Relaxed crystal structures

La3Au (Cmcm), relaxed in r2SCAN:
{"group": "Cmcm", "cell": {"a": 3.937, "b": 12.548, "c": 10.414}, "sites": [["La", "4c", 0, 0.428, 0.25], ["La", "8f", 0, 0.1331, 0.0491], ["Au", "4c", 0, 0.7277, 0.25]]}

La3Au (P4/mmm), relaxed in r2SCAN:
{"group": "P4/mmm", "cell": {"a": 3.834, "c": 8.658}, "sites": [["Au", "1a", 0, 0, 0], ["La", "2h", 0.5, 0.5, 0.2063], ["La", "1b", 0, 0, 0.5]]}

LaAuPb5 (P4/mmm), relaxed in r2SCAN:
{"group": "P4/mmm", "cell": {"a": 4.997, "c": 8.346}, "sites": [["La", "1a", 0, 0, 0], ["Au", "1b", 0, 0, 0.5], ["Pb", "1c", 0.5, 0.5, 0], ["Pb", "4i", 0, 0.5, 0.2971]]}

LaAu2Tl (Fm-3m), relaxed in PBE:
{"group": "Fm-3m", "cell": {"a": 7.33}, "sites": [["La", "4a", 0, 0, 0], ["Tl", "4b", 0.5, 0.5, 0.5], ["Au", "8c", 0.25, 0.25, 0.25]]}

LaAgAuTl (F-43m), relaxed in PBE:
{"group": "F-43m", "cell": {"a": 7.317}, "sites": [["La", "4a", 0, 0, 0], ["Tl", "4b", 0.5, 0.5, 0.5], ["Au", "4c", 0.25, 0.25, 0.25], ["Ag", "4d", 0.75, 0.75, 0.75]]}

La2Au (Cmcm), relaxed in r2SCAN:
{"group": "Cmcm", "cell": {"a": 4.064, "b": 12.91, "c": 7.358}, "sites": [["La", "4a", 0, 0, 0], ["La", "4c", 0, 0.2904, 0.25], ["Au", "4c", 0, 0.6129, 0.25]]}

La2Au (Cmc21), relaxed in r2SCAN:
{"group": "Cmc2_1", "cell": {"a": 4.05, "b": 13.166, "c": 7.204}, "sites": [["La", "4a", 0, 0.0215, 0], ["La", "4a", 0, 0.2933, 0.1923], ["Au", "4a", 0, 0.3829, 0.7714]]}

LaYAu4Tl2 (R-3m), relaxed in r2SCAN:
{"group": "R-3m", "cell": {"a": 5.04, "c": 25.089}, "sites": [["La", "3a", 0, 0, 0], ["Y", "3b", 0, 0, 0.5], ["Tl", "6c", 0, 0, 0.2513], ["Au", "6c", 0, 0, 0.1305], ["Au", "6c", 0, 0, 0.382]]}

LaAu2Cd (Fm-3m), relaxed in PBE:
{"group": "Fm-3m", "cell": {"a": 7.232}, "sites": [["La", "4a", 0, 0, 0], ["Cd", "4b", 0.5, 0.5, 0.5], ["Au", "8c", 0.25, 0.25, 0.25]]}

LiLaAu2 (Fm-3m), relaxed in PBE:
{"group": "Fm-3m", "cell": {"a": 7.173}, "sites": [["La", "4a", 0, 0, 0], ["Li", "4b", 0.5, 0.5, 0.5], ["Au", "8c", 0.25, 0.25, 0.25]]}

LaLuAu4Cd2 (P4/mmm), relaxed in r2SCAN:
{"group": "P4/mmm", "cell": {"a": 4.971, "c": 6.987}, "sites": [["La", "1a", 0, 0, 0], ["Lu", "1d", 0.5, 0.5, 0.5], ["Cd", "1c", 0.5, 0.5, 0], ["Cd", "1b", 0, 0, 0.5], ["Au", "4i", 0, 0.5, 0.2721]]}
